Relaxed structures from a DFT study of the ligand transfer O* + NbF5 → O-NbF4* + F*, which hands F to a top Cu atom (originally bonded to 3 O) on bare CuO(111)

They can include metastable forms and reference structures, such as a clean host or a free molecule. Learned potentials proposed many of the starting structures, and made any amorphous part.

A slab (64 Cu, 5 F, 1 Nb and 64 O atoms), relaxed in r2SCAN+rVV10 with the first 32 atoms held:
134
Lattice="11.4928 0 0 -4.6043 12.0532 0 0 0 25" pbc="T T F"
O -0.957 4.084 6
O 1.908 4.104 6.036
O 4.789 4.084 6
O 7.654 4.104 6.036
O -3.258 10.11 6.002
O -0.391 10.13 6.024
O 2.489 10.11 6.002
O 5.355 10.13 6.024
Cu 0.477 5.282 6.406
Cu 3.379 5.284 6.414
Cu 6.224 5.282 6.406
Cu 9.125 5.284 6.414
Cu -1.823 11.306 6.404
Cu 1.077 11.31 6.412
Cu 3.924 11.306 6.404
Cu 6.823 11.31 6.412
Cu 1.653 2.388 6.543
Cu 4.533 2.367 6.522
Cu 7.399 2.388 6.542
Cu 10.28 2.367 6.522
Cu -0.644 8.418 6.543
Cu 2.236 8.392 6.523
Cu 5.103 8.418 6.543
Cu 7.982 8.392 6.523
O 1.373 0.529 6.86
O 4.236 0.52 6.859
O 7.12 0.529 6.86
O 9.982 0.52 6.859
O 1.934 6.548 6.859
O 7.68 6.548 6.859
O -0.93 6.558 6.861
O 4.816 6.558 6.861
O 4.587 2.581 8.437
O 10.333 2.584 8.441
O 2.288 8.608 8.441
O 8.029 8.609 8.44
O 1.687 2.557 8.466
O 7.438 2.557 8.467
O -0.612 8.579 8.47
O 5.134 8.588 8.465
Cu 1.409 0.708 8.828
Cu 4.28 0.74 8.805
Cu 7.16 0.709 8.827
Cu 10.031 0.747 8.818
Cu -0.895 6.741 8.839
Cu 4.856 6.743 8.827
Cu 1.978 6.775 8.815
Cu 7.728 6.777 8.817
Cu 0.276 3.785 8.897
Cu 3.124 3.765 8.867
Cu 6.023 3.784 8.888
Cu 8.873 3.766 8.872
Cu -2.029 9.802 8.899
Cu 0.825 9.785 8.875
Cu 3.723 9.813 8.898
Cu 6.569 9.791 8.881
O 7.457 4.968 9.349
O -1.183 4.945 9.38
O 4.564 4.944 9.357
O 1.711 4.968 9.356
O -3.483 10.962 9.377
O -0.594 10.979 9.356
O 2.261 10.965 9.372
O 5.156 10.995 9.365
O 1.479 1.026 10.746
O 4.33 0.998 10.731
O 7.234 1.017 10.75
O 10.086 1 10.761
O 2.02 7.03 10.757
O 4.924 7.05 10.75
O 7.78 7.03 10.759
O -0.833 7.06 10.776
Cu 0.022 2.184 11.225
Cu 2.918 2.2 11.233
Cu 5.764 2.171 11.207
Cu 8.67 2.197 11.246
Cu 3.464 8.207 11.223
Cu 1.75 5.221 11.294
Cu 4.618 5.25 11.279
Cu 7.492 5.211 11.282
Cu -1.12 5.257 11.304
Cu -2.293 8.221 11.266
Cu 0.611 8.23 11.271
Cu 6.368 8.23 11.266
Cu -0.529 11.24 11.279
Cu 5.229 11.244 11.308
Cu -3.398 11.279 11.301
Cu 2.353 11.274 11.297
O 4.355 3.4 11.644
O 1.457 3.385 11.677
O 7.199 3.368 11.664
O 10.102 3.411 11.67
O 2.055 9.433 11.665
O 4.901 9.412 11.677
O 7.789 9.449 11.716
O -0.847 9.404 11.783
O 4.622 5.43 13.247
O 7.505 5.401 13.232
O -3.291 11.49 13.245
O -0.387 11.561 13.179
O -1.091 5.448 13.29
O 1.786 5.446 13.253
O 2.438 11.455 13.267
O 5.324 11.454 13.267
Cu -1.322 3.569 13.596
Cu 1.525 3.602 13.597
Cu 4.407 3.576 13.572
Cu 7.268 3.566 13.584
Cu -3.57 9.616 13.64
Cu 2.123 9.607 13.59
Cu 4.979 9.616 13.593
Cu -0.619 9.736 13.641
Cu -0.103 0.679 13.714
Cu 2.74 0.71 13.698
Cu 5.648 0.708 13.714
Cu 8.49 0.664 13.713
Cu 8.944 6.645 13.692
Cu 0.353 6.678 13.745
Cu 3.231 6.711 13.704
Cu 6.063 6.673 13.66
O 7.522 7.83 13.934
O 9.954 1.848 14.079
O 1.316 1.89 14.124
O 4.214 1.874 14.114
O 7.089 1.863 14.145
O 1.795 7.885 14.07
O 4.674 7.896 14.089
O -1.108 7.917 14.336
F -2.783 9.683 15.522
F -0.165 9.941 15.563
Nb -1.371 8.457 16.239
F -2.619 7.126 16.598
F 0.084 7.429 16.772
F -1.449 9.428 17.823

A slab (64 Cu, 5 F, 1 Nb and 64 O atoms), relaxed in r2SCAN+rVV10 with the first 32 atoms held:
134
Lattice="11.4928 0 0 -4.6043 12.0532 0 0 0 25" pbc="T T F"
O -0.957 4.084 6
O 1.908 4.104 6.036
O 4.789 4.084 6
O 7.654 4.104 6.036
O -3.258 10.11 6.002
O -0.391 10.13 6.024
O 2.489 10.11 6.002
O 5.355 10.13 6.024
Cu 0.477 5.282 6.406
Cu 3.379 5.284 6.414
Cu 6.224 5.282 6.406
Cu 9.125 5.284 6.414
Cu -1.823 11.306 6.404
Cu 1.077 11.31 6.412
Cu 3.924 11.306 6.404
Cu 6.823 11.31 6.412
Cu 1.653 2.388 6.543
Cu 4.533 2.367 6.522
Cu 7.399 2.388 6.542
Cu 10.28 2.367 6.522
Cu -0.644 8.418 6.543
Cu 2.236 8.392 6.523
Cu 5.103 8.418 6.543
Cu 7.982 8.392 6.523
O 1.373 0.529 6.86
O 4.236 0.52 6.859
O 7.12 0.529 6.86
O 9.982 0.52 6.859
O 1.934 6.548 6.859
O 7.68 6.548 6.859
O -0.93 6.558 6.861
O 4.816 6.558 6.861
O 4.58 2.582 8.437
O 10.326 2.584 8.441
O 2.289 8.607 8.441
O 8.03 8.608 8.44
O 1.681 2.557 8.466
O 7.431 2.556 8.467
O -0.612 8.578 8.47
O 5.135 8.588 8.466
Cu 1.406 0.708 8.828
Cu 4.277 0.74 8.805
Cu 7.156 0.708 8.828
Cu 10.027 0.746 8.818
Cu -0.898 6.74 8.839
Cu 4.854 6.743 8.827
Cu 1.976 6.774 8.816
Cu 7.725 6.776 8.818
Cu 0.269 3.785 8.897
Cu 3.118 3.765 8.867
Cu 6.016 3.785 8.887
Cu 8.866 3.766 8.872
Cu -2.028 9.802 8.898
Cu 0.825 9.784 8.875
Cu 3.723 9.812 8.898
Cu 6.57 9.791 8.88
O 7.45 4.968 9.349
O -1.189 4.945 9.38
O 4.557 4.944 9.357
O 1.704 4.967 9.356
O -3.483 10.962 9.377
O -0.594 10.978 9.355
O 2.261 10.964 9.373
O 5.156 10.995 9.365
O 1.469 1.026 10.746
O 4.321 0.999 10.731
O 7.224 1.017 10.75
O 10.076 1.001 10.761
O 2.013 7.029 10.757
O 7.773 7.032 10.759
O -0.84 7.061 10.776
O 4.918 7.05 10.751
Cu 0.012 2.184 11.224
Cu 2.909 2.2 11.233
Cu 5.755 2.173 11.207
Cu 8.661 2.198 11.246
Cu 3.456 8.206 11.223
Cu 1.743 5.221 11.294
Cu 7.485 5.212 11.281
Cu -1.127 5.258 11.304
Cu 4.611 5.251 11.279
Cu -2.3 8.222 11.266
Cu 0.604 8.23 11.27
Cu 6.361 8.231 11.267
Cu -0.538 11.241 11.279
Cu 5.22 11.245 11.309
Cu -3.407 11.28 11.3
Cu 2.344 11.275 11.299
O 4.345 3.401 11.643
O 1.447 3.385 11.677
O 7.191 3.37 11.665
O 10.093 3.412 11.67
O 2.048 9.433 11.667
O 4.892 9.411 11.677
O 7.782 9.449 11.715
O -0.853 9.405 11.782
O 4.618 5.429 13.247
O 7.501 5.401 13.231
O -3.308 11.491 13.245
O -0.403 11.563 13.178
O -1.096 5.448 13.29
O 1.781 5.445 13.254
O 2.422 11.455 13.269
O 5.309 11.456 13.268
Cu -1.333 3.57 13.596
Cu 1.514 3.602 13.597
Cu 4.396 3.576 13.572
Cu 7.258 3.567 13.585
Cu -3.579 9.616 13.64
Cu 2.112 9.607 13.591
Cu 4.969 9.617 13.592
Cu -0.627 9.736 13.64
Cu -0.12 0.68 13.714
Cu 2.722 0.711 13.698
Cu 5.631 0.709 13.715
Cu 8.472 0.665 13.714
Cu 8.94 6.645 13.693
Cu 0.349 6.678 13.746
Cu 3.227 6.711 13.706
Cu 6.058 6.674 13.66
O 7.518 7.829 13.935
O 9.937 1.849 14.079
O 1.298 1.892 14.126
O 4.195 1.875 14.114
O 7.071 1.865 14.147
O 1.791 7.884 14.072
O 4.67 7.897 14.089
O -1.111 7.917 14.338
F -2.782 9.686 15.518
F -0.163 9.941 15.561
Nb -1.372 8.46 16.239
F -2.623 7.135 16.605
F 0.08 7.428 16.774
F -1.45 9.437 17.819

A slab (64 Cu, 5 F, 1 Nb and 64 O atoms), relaxed in r2SCAN+rVV10 with the first 32 atoms held:
134
Lattice="11.4928 0 0 -4.6043 12.0532 0 0 0 25" pbc="T T F"
O -0.957 4.084 6
O 1.908 4.104 6.036
O 4.789 4.084 6
O 7.654 4.104 6.036
O -3.258 10.11 6.002
O -0.391 10.13 6.024
O 2.489 10.11 6.002
O 5.355 10.13 6.024
Cu 0.477 5.282 6.406
Cu 3.379 5.284 6.414
Cu 6.224 5.282 6.406
Cu 9.125 5.284 6.414
Cu -1.823 11.306 6.404
Cu 1.077 11.31 6.412
Cu 3.924 11.306 6.404
Cu 6.823 11.31 6.412
Cu 1.653 2.388 6.543
Cu 4.533 2.367 6.522
Cu 7.399 2.388 6.542
Cu 10.28 2.367 6.522
Cu -0.644 8.418 6.543
Cu 2.236 8.392 6.523
Cu 5.103 8.418 6.543
Cu 7.982 8.392 6.523
O 1.373 0.529 6.86
O 4.236 0.52 6.859
O 7.12 0.529 6.86
O 9.982 0.52 6.859
O 1.934 6.548 6.859
O 7.68 6.548 6.859
O -0.93 6.558 6.861
O 4.816 6.558 6.861
O 4.586 2.587 8.437
O 10.329 2.578 8.441
O 2.284 8.61 8.442
O 8.028 8.608 8.441
O 1.689 2.556 8.467
O 7.431 2.554 8.468
O -0.614 8.587 8.466
O 5.132 8.587 8.465
Cu 1.409 0.708 8.829
Cu 4.281 0.747 8.808
Cu 7.15 0.704 8.832
Cu 10.024 0.741 8.817
Cu -0.895 6.747 8.827
Cu 4.848 6.744 8.828
Cu 1.974 6.781 8.818
Cu 7.722 6.773 8.818
Cu 0.274 3.784 8.885
Cu 3.125 3.768 8.866
Cu 6.022 3.786 8.898
Cu 8.866 3.763 8.869
Cu -2.029 9.809 8.896
Cu 0.822 9.788 8.881
Cu 3.72 9.807 8.907
Cu 6.567 9.791 8.877
O -1.185 4.946 9.346
O 1.708 4.972 9.342
O 4.562 4.946 9.368
O 7.457 4.967 9.366
O -3.487 10.965 9.375
O -0.594 10.988 9.358
O 2.259 10.955 9.391
O 5.153 10.989 9.369
O 4.327 1.009 10.737
O 7.209 1.023 10.749
O 1.474 1.017 10.752
O 10.065 0.993 10.758
O 2.01 7.039 10.767
O 7.761 7.035 10.759
O -0.836 7.059 10.755
O 4.902 7.063 10.751
Cu 0.01 2.172 11.213
Cu 2.913 2.203 11.235
Cu 5.757 2.19 11.223
Cu 8.649 2.197 11.241
Cu -2.298 8.213 11.241
Cu -1.148 5.246 11.259
Cu 1.77 5.209 11.27
Cu 7.497 5.231 11.309
Cu 4.623 5.266 11.291
Cu 0.6 8.239 11.288
Cu 3.444 8.214 11.255
Cu 6.345 8.231 11.256
Cu 5.197 11.245 11.313
Cu -3.422 11.276 11.301
Cu -0.554 11.251 11.284
Cu 2.321 11.273 11.308
O 10.089 3.396 11.635
O 1.446 3.376 11.661
O 4.345 3.419 11.657
O 7.195 3.393 11.687
O -0.873 9.412 11.749
O 4.886 9.413 11.7
O 7.778 9.435 11.676
O 2.046 9.425 11.779
O -1.137 5.412 13.211
O 1.857 5.415 13.209
O 2.371 11.53 13.238
O -0.493 11.558 13.187
O 4.668 5.464 13.262
O 7.542 5.479 13.266
O -3.373 11.461 13.267
O 5.25 11.474 13.271
Cu 1.53 3.585 13.581
Cu 4.388 3.608 13.581
Cu 7.251 3.635 13.603
Cu 10.119 3.56 13.564
Cu 0.357 6.555 13.591
Cu -3.665 9.61 13.599
Cu 4.932 9.638 13.615
Cu -0.828 9.721 13.631
Cu -0.181 0.678 13.723
Cu 2.665 0.71 13.695
Cu 5.563 0.737 13.708
Cu 8.41 0.71 13.706
Cu 6.103 6.741 13.725
Cu 2.081 9.686 13.681
Cu -2.473 6.707 13.782
Cu 3.245 6.699 13.765
O 1.245 1.885 14.111
O 4.126 1.902 14.092
O 7.004 1.924 14.119
O 9.888 1.859 14.093
O 4.659 7.919 14.136
O 7.598 7.899 14.133
O -0.908 7.875 14.228
O 1.69 7.862 14.209
F -0.605 9.975 15.546
F 1.798 9.867 15.597
F 0.517 6.364 15.887
Nb 0.489 8.295 15.915
F -0.949 8.066 17.075
F 1.632 8.136 17.362

A slab (64 Cu and 64 O atoms), relaxed in r2SCAN+rVV10 with the first 32 atoms held:
128
Lattice="11.4928 0 0 -4.6043 12.0532 0 0 0 25" pbc="T T F"
O -0.957 4.084 6
O 1.908 4.104 6.036
O 4.789 4.084 6
O 7.654 4.104 6.036
O -3.258 10.11 6.002
O -0.391 10.13 6.024
O 2.489 10.11 6.002
O 5.355 10.13 6.024
Cu 0.477 5.282 6.406
Cu 3.379 5.284 6.414
Cu 6.224 5.282 6.406
Cu 9.125 5.284 6.414
Cu -1.823 11.306 6.404
Cu 1.077 11.31 6.412
Cu 3.924 11.306 6.404
Cu 6.823 11.31 6.412
Cu 1.653 2.388 6.543
Cu 4.533 2.367 6.522
Cu 7.399 2.388 6.542
Cu 10.28 2.367 6.522
Cu -0.644 8.418 6.543
Cu 2.236 8.392 6.523
Cu 5.103 8.418 6.543
Cu 7.982 8.392 6.523
O 1.373 0.529 6.86
O 4.236 0.52 6.859
O 7.12 0.529 6.86
O 9.982 0.52 6.859
O 1.934 6.548 6.859
O 7.68 6.548 6.859
O -0.93 6.558 6.861
O 4.816 6.558 6.861
O 4.577 2.583 8.44
O 10.324 2.583 8.441
O 2.283 8.608 8.441
O 8.029 8.608 8.441
O 1.68 2.559 8.467
O 7.426 2.559 8.467
O -0.614 8.586 8.466
O 5.132 8.586 8.466
Cu 1.402 0.713 8.827
Cu 4.274 0.746 8.815
Cu 7.149 0.713 8.827
Cu 10.02 0.746 8.815
Cu -0.9 6.741 8.827
Cu 4.846 6.74 8.827
Cu 1.972 6.773 8.816
Cu 7.719 6.773 8.816
Cu 0.267 3.785 8.895
Cu 3.115 3.766 8.873
Cu 6.013 3.785 8.895
Cu 8.862 3.766 8.873
Cu -2.027 9.811 8.895
Cu 0.821 9.792 8.873
Cu 3.719 9.811 8.895
Cu 6.568 9.792 8.873
O -1.193 4.943 9.365
O 4.554 4.943 9.365
O 1.701 4.967 9.36
O 7.447 4.967 9.36
O -3.487 10.969 9.366
O -0.593 10.993 9.359
O 2.26 10.969 9.366
O 5.153 10.993 9.359
O 1.455 1.023 10.752
O 4.308 1 10.757
O 7.201 1.023 10.752
O 10.054 1 10.757
O -0.847 7.05 10.752
O 2.006 7.026 10.758
O 7.753 7.026 10.758
O 4.899 7.05 10.752
Cu -0.005 2.182 11.221
Cu 2.893 2.201 11.244
Cu 5.742 2.181 11.221
Cu 8.64 2.201 11.244
Cu -2.306 8.208 11.222
Cu 0.592 8.227 11.244
Cu 3.44 8.208 11.221
Cu 6.338 8.227 11.244
Cu 1.738 5.22 11.302
Cu 7.485 5.22 11.302
Cu -1.137 5.253 11.29
Cu 4.61 5.253 11.29
Cu -0.561 11.247 11.302
Cu 5.185 11.247 11.302
Cu -3.436 11.279 11.291
Cu 2.31 11.279 11.291
O 4.329 3.408 11.648
O 10.075 3.408 11.648
O 2.027 9.434 11.649
O 7.774 9.434 11.649
O 1.432 3.385 11.675
O 7.178 3.385 11.674
O -0.87 9.411 11.674
O 4.877 9.412 11.674
O -1.106 5.432 13.26
O 1.778 5.441 13.263
O 4.641 5.432 13.26
O 7.524 5.441 13.262
O -3.407 11.458 13.261
O -0.524 11.468 13.262
O 2.339 11.458 13.26
O 5.222 11.468 13.262
Cu 1.478 3.598 13.593
Cu 4.362 3.576 13.573
Cu 7.224 3.598 13.593
Cu 10.109 3.576 13.573
Cu -0.824 9.625 13.592
Cu 2.06 9.602 13.573
Cu 4.922 9.625 13.592
Cu 7.806 9.602 13.573
Cu -0.21 0.681 13.71
Cu 2.635 0.682 13.698
Cu 5.536 0.681 13.71
Cu 8.382 0.682 13.697
Cu -2.513 6.708 13.711
Cu 0.332 6.708 13.697
Cu 3.233 6.708 13.71
Cu 6.079 6.708 13.698
O 1.224 1.88 14.111
O 4.106 1.859 14.075
O 6.97 1.88 14.11
O 9.852 1.859 14.075
O -1.08 7.907 14.109
O 1.802 7.886 14.076
O 4.667 7.907 14.11
O 7.549 7.886 14.075

A slab (64 Cu, 5 F, 1 Nb and 64 O atoms), relaxed in r2SCAN+rVV10 with the first 32 atoms held:
134
Lattice="11.4928 0 0 -4.6043 12.0532 0 0 0 25" pbc="T T F"
O -0.957 4.084 6
O 1.908 4.104 6.036
O 4.789 4.084 6
O 7.654 4.104 6.036
O -3.258 10.11 6.002
O -0.391 10.13 6.024
O 2.489 10.11 6.002
O 5.355 10.13 6.024
Cu 0.477 5.282 6.406
Cu 3.379 5.284 6.414
Cu 6.224 5.282 6.406
Cu 9.125 5.284 6.414
Cu -1.823 11.306 6.404
Cu 1.077 11.31 6.412
Cu 3.924 11.306 6.404
Cu 6.823 11.31 6.412
Cu 1.653 2.388 6.543
Cu 4.533 2.367 6.522
Cu 7.399 2.388 6.542
Cu 10.28 2.367 6.522
Cu -0.644 8.418 6.543
Cu 2.236 8.392 6.523
Cu 5.103 8.418 6.543
Cu 7.982 8.392 6.523
O 1.373 0.529 6.86
O 4.236 0.52 6.859
O 7.12 0.529 6.86
O 9.982 0.52 6.859
O 1.934 6.548 6.859
O 7.68 6.548 6.859
O -0.93 6.558 6.861
O 4.816 6.558 6.861
O 4.594 2.577 8.441
O 10.344 2.582 8.441
O 2.277 8.614 8.44
O 8.021 8.611 8.442
O 7.445 2.55 8.469
O 1.697 2.561 8.464
O -0.62 8.59 8.466
O 5.123 8.589 8.465
Cu 1.412 0.711 8.82
Cu 4.282 0.735 8.815
Cu 7.155 0.7 8.836
Cu 10.03 0.745 8.816
Cu 4.852 6.742 8.826
Cu -0.89 6.755 8.831
Cu 1.976 6.784 8.819
Cu 7.728 6.779 8.816
Cu 0.287 3.791 8.884
Cu 3.134 3.766 8.869
Cu 6.031 3.779 8.889
Cu 8.88 3.765 8.864
Cu -2.036 9.806 8.9
Cu 0.816 9.786 8.894
Cu 3.711 9.81 8.908
Cu 6.557 9.792 8.874
O -1.173 4.954 9.349
O 7.465 4.969 9.342
O 4.574 4.941 9.364
O 1.722 4.974 9.353
O -3.494 10.962 9.369
O -0.604 10.976 9.382
O 2.253 10.957 9.397
O 5.146 10.993 9.367
O 1.482 1.03 10.73
O 4.328 0.997 10.743
O 4.919 7.058 10.747
O 7.226 1.014 10.755
O 10.084 1 10.756
O 2.012 7.05 10.762
O 7.777 7.039 10.767
O -0.818 7.08 10.765
Cu 0.026 2.189 11.206
Cu 2.922 2.207 11.232
Cu 5.765 2.172 11.218
Cu 8.666 2.198 11.234
Cu 3.457 8.212 11.25
Cu 1.774 5.232 11.289
Cu 7.498 5.215 11.267
Cu -1.071 5.253 11.256
Cu 4.649 5.257 11.284
Cu -2.288 8.225 11.275
Cu 6.354 8.233 11.257
Cu 0.615 8.255 11.322
Cu -0.563 11.236 11.311
Cu 5.207 11.248 11.309
Cu -3.425 11.284 11.276
Cu 2.338 11.268 11.324
O 10.103 3.412 11.638
O 1.463 3.393 11.669
O 4.361 3.41 11.661
O 7.204 3.378 11.664
O 4.898 9.413 11.694
O 7.77 9.432 11.744
O 2.084 9.431 11.764
O -0.878 9.401 11.856
O -0.977 5.423 13.214
O 1.872 5.44 13.245
O 7.56 5.45 13.214
O -3.35 11.549 13.195
O -0.462 11.598 13.186
O 4.723 5.453 13.253
O 2.387 11.509 13.261
O 5.276 11.481 13.265
Cu -1.3 3.567 13.567
Cu 1.544 3.613 13.589
Cu 4.427 3.599 13.584
Cu 7.281 3.605 13.583
Cu -2.419 6.59 13.567
Cu 4.986 9.64 13.607
Cu -3.533 9.708 13.623
Cu -0.16 0.714 13.704
Cu 2.686 0.749 13.695
Cu 5.587 0.73 13.735
Cu 8.43 0.695 13.707
Cu 3.323 6.726 13.7
Cu 2.007 9.658 13.713
Cu -0.562 9.752 13.736
Cu 0.428 6.676 13.763
Cu 6.169 6.696 13.753
O 1.26 1.917 14.137
O 4.161 1.912 14.138
O 7.033 1.91 14.126
O 9.899 1.872 14.086
O 1.865 7.834 14.075
O 4.786 7.91 14.122
O 7.781 7.864 14.275
O -1.093 7.899 14.387
F 0.694 10.107 15.129
F -2.7 9.97 15.425
Nb -2.399 8.031 15.908
F -2.265 6.166 16.139
F 7.575 8.102 16.99
F -1.174 8.623 17.156

A slab (64 Cu, 5 F, 1 Nb and 64 O atoms), relaxed in r2SCAN+rVV10 with the first 32 atoms held:
134
Lattice="11.4928 0 0 -4.6043 12.0532 0 0 0 25" pbc="T T F"
O -0.957 4.084 6
O 1.908 4.104 6.036
O 4.789 4.084 6
O 7.654 4.104 6.036
O -3.258 10.11 6.002
O -0.391 10.13 6.024
O 2.489 10.11 6.002
O 5.355 10.13 6.024
Cu 0.477 5.282 6.406
Cu 3.379 5.284 6.414
Cu 6.224 5.282 6.406
Cu 9.125 5.284 6.414
Cu -1.823 11.306 6.404
Cu 1.077 11.31 6.412
Cu 3.924 11.306 6.404
Cu 6.823 11.31 6.412
Cu 1.653 2.388 6.543
Cu 4.533 2.367 6.522
Cu 7.399 2.388 6.542
Cu 10.28 2.367 6.522
Cu -0.644 8.418 6.543
Cu 2.236 8.392 6.523
Cu 5.103 8.418 6.543
Cu 7.982 8.392 6.523
O 1.373 0.529 6.86
O 4.236 0.52 6.859
O 7.12 0.529 6.86
O 9.982 0.52 6.859
O 1.934 6.548 6.859
O 7.68 6.548 6.859
O -0.93 6.558 6.861
O 4.816 6.558 6.861
O 4.572 2.593 8.437
O 10.316 2.584 8.442
O 2.302 8.61 8.437
O 8.043 8.601 8.441
O 1.674 2.561 8.47
O 7.422 2.56 8.467
O -0.597 8.582 8.464
O 5.144 8.576 8.469
Cu 1.391 0.718 8.825
Cu 7.134 0.712 8.829
Cu 10.006 0.749 8.815
Cu 4.261 0.756 8.801
Cu -0.87 6.741 8.836
Cu 4.866 6.728 8.837
Cu 1.994 6.776 8.814
Cu 7.748 6.766 8.821
Cu 0.26 3.786 8.893
Cu 3.111 3.768 8.874
Cu 6.011 3.784 8.904
Cu 8.859 3.768 8.878
Cu -2.014 9.804 8.887
Cu 0.838 9.786 8.874
Cu 3.733 9.806 8.903
Cu 6.578 9.784 8.868
O -3.476 10.967 9.349
O -0.582 10.992 9.331
O -1.193 4.948 9.374
O 4.55 4.933 9.392
O 1.695 4.965 9.354
O 7.445 4.965 9.372
O 2.273 10.962 9.379
O 5.168 10.99 9.36
O 4.255 1.028 10.731
O 7.148 1.042 10.747
O 2.076 7.037 10.743
O 1.408 1.034 10.759
O 10.006 1.011 10.758
O 4.972 7.03 10.761
O 7.841 7.013 10.764
O -0.75 7.052 10.757
Cu -0.057 2.19 11.237
Cu 5.692 2.193 11.239
Cu 8.589 2.211 11.25
Cu -2.215 8.203 11.247
Cu 3.516 8.204 11.238
Cu 6.417 8.211 11.234
Cu -0.536 11.249 11.247
Cu 2.841 2.222 11.253
Cu 1.749 5.221 11.275
Cu 4.643 5.233 11.317
Cu 7.506 5.218 11.314
Cu -1.107 5.259 11.297
Cu 0.68 8.254 11.281
Cu 5.198 11.249 11.3
Cu -3.445 11.268 11.26
Cu 2.334 11.286 11.301
O 7.844 9.42 11.646
O 4.28 3.393 11.739
O 7.132 3.394 11.707
O 10.023 3.419 11.664
O -0.808 9.426 11.714
O 2.151 9.44 11.732
O 4.966 9.402 11.677
O 1.368 3.38 11.757
O -0.454 11.58 13.131
O 1.866 5.498 13.178
O -3.427 11.453 13.225
O 2.366 11.54 13.24
O -1.045 5.418 13.266
O 4.753 5.455 13.287
O 7.564 5.45 13.281
O 5.234 11.494 13.259
Cu 2.663 0.581 13.561
Cu -1.356 3.572 13.588
Cu 7.229 3.613 13.626
Cu 1.578 3.686 13.635
Cu -3.643 9.583 13.566
Cu 4.98 9.641 13.589
Cu -0.608 9.684 13.648
Cu 8.404 0.722 13.724
Cu 4.425 3.641 13.675
Cu -2.437 6.701 13.703
Cu 0.396 6.711 13.672
Cu 3.312 6.734 13.674
Cu 6.153 6.722 13.704
Cu 1.997 9.671 13.672
Cu -0.192 0.658 13.778
Cu 5.56 0.699 13.799
O 1.868 7.849 14.003
O -1.017 7.9 14.028
O 9.91 1.864 14.144
O 4.762 7.916 14.1
O 7.618 7.871 14.083
O 6.975 1.908 14.185
O 1.381 1.842 14.336
O 4.021 1.907 14.417
F 0.679 10.106 15.052
F 2.42 3.95 15.457
Nb 2.675 1.999 15.938
F 2.776 0.142 16.154
F 1.229 2.164 17.101
F 3.989 2.585 17.112

A slab (64 Cu, 5 F, 1 Nb and 64 O atoms), relaxed in r2SCAN+rVV10 with the first 32 atoms held:
134
Lattice="11.4928 0 0 -4.6043 12.0532 0 0 0 25" pbc="T T F"
O -0.957 4.084 6
O 1.908 4.104 6.036
O 4.789 4.084 6
O 7.654 4.104 6.036
O -3.258 10.11 6.002
O -0.391 10.13 6.024
O 2.489 10.11 6.002
O 5.355 10.13 6.024
Cu 0.477 5.282 6.406
Cu 3.379 5.284 6.414
Cu 6.224 5.282 6.406
Cu 9.125 5.284 6.414
Cu -1.823 11.306 6.404
Cu 1.077 11.31 6.412
Cu 3.924 11.306 6.404
Cu 6.823 11.31 6.412
Cu 1.653 2.388 6.543
Cu 4.533 2.367 6.522
Cu 7.399 2.388 6.542
Cu 10.28 2.367 6.522
Cu -0.644 8.418 6.543
Cu 2.236 8.392 6.523
Cu 5.103 8.418 6.543
Cu 7.982 8.392 6.523
O 1.373 0.529 6.86
O 4.236 0.52 6.859
O 7.12 0.529 6.86
O 9.982 0.52 6.859
O 1.934 6.548 6.859
O 7.68 6.548 6.859
O -0.93 6.558 6.861
O 4.816 6.558 6.861
O 4.597 2.575 8.441
O 10.343 2.583 8.437
O 2.285 8.608 8.441
O 8.037 8.61 8.441
O 1.696 2.549 8.467
O 7.447 2.558 8.467
O -0.609 8.587 8.465
O 5.135 8.586 8.466
Cu 1.415 0.697 8.829
Cu 4.288 0.735 8.82
Cu 7.162 0.71 8.829
Cu 10.035 0.743 8.808
Cu -0.892 6.747 8.831
Cu 4.861 6.745 8.825
Cu 1.982 6.773 8.816
Cu 7.734 6.784 8.822
Cu 0.287 3.784 8.892
Cu 3.133 3.758 8.865
Cu 6.034 3.784 8.885
Cu 8.883 3.769 8.864
Cu -2.02 9.801 8.916
Cu 0.825 9.79 8.883
Cu 3.719 9.808 8.895
Cu 6.571 9.784 8.879
O 4.572 4.944 9.345
O 7.468 4.976 9.345
O -1.172 4.947 9.362
O 1.722 4.964 9.357
O -3.484 10.946 9.394
O -0.589 10.982 9.385
O 2.264 10.967 9.375
O 5.155 10.984 9.359
O 1.484 1.017 10.739
O 10.09 1.002 10.736
O 4.342 0.991 10.759
O 7.236 1.02 10.752
O 2.032 7.03 10.756
O -0.83 7.067 10.753
O 4.931 7.059 10.756
O 7.783 7.051 10.776
Cu 0.031 2.183 11.213
Cu 2.924 2.19 11.239
Cu 5.776 2.177 11.215
Cu 8.678 2.202 11.23
Cu 3.462 8.208 11.241
Cu 1.785 5.219 11.297
Cu 4.631 5.243 11.254
Cu 7.555 5.217 11.27
Cu -1.092 5.261 11.282
Cu -2.278 8.232 11.302
Cu 0.614 8.229 11.268
Cu 6.361 8.243 11.289
Cu -0.527 11.237 11.33
Cu 5.202 11.244 11.285
Cu -3.428 11.267 11.303
Cu 2.338 11.277 11.301
O 4.362 3.399 11.64
O 10.113 3.41 11.648
O 1.471 3.383 11.682
O 7.217 3.386 11.662
O 2.054 9.433 11.671
O -0.81 9.411 11.763
O 4.878 9.404 11.769
O 7.77 9.422 11.834
O -1.004 5.426 13.248
O 4.693 5.43 13.208
O 7.663 5.437 13.219
O 1.881 5.459 13.249
O -3.361 11.575 13.199
O 5.292 11.564 13.188
O -0.47 11.523 13.253
O 2.395 11.463 13.269
Cu -1.316 3.583 13.575
Cu 1.556 3.624 13.599
Cu 4.426 3.571 13.568
Cu 7.32 3.596 13.582
Cu 6.188 6.585 13.56
Cu 2.122 9.606 13.589
Cu 5.086 9.732 13.639
Cu 2.693 0.724 13.72
Cu 5.585 0.693 13.722
Cu 8.432 0.706 13.694
Cu -0.156 0.752 13.701
Cu 0.44 6.706 13.693
Cu -3.436 9.728 13.733
Cu -0.866 9.679 13.706
Cu -2.407 6.675 13.775
Cu 3.336 6.701 13.764
O 1.278 1.929 14.145
O 4.17 1.886 14.119
O 7.021 1.895 14.098
O 9.892 1.89 14.112
O -0.986 7.852 14.067
O 1.925 7.887 14.119
O 4.917 7.879 14.294
O 7.544 7.891 14.368
F -2.181 10.102 15.119
F 5.938 9.967 15.448
Nb 6.245 8.027 15.904
F 6.377 6.158 16.117
F 4.752 8.087 17.024
F 7.498 8.598 17.134
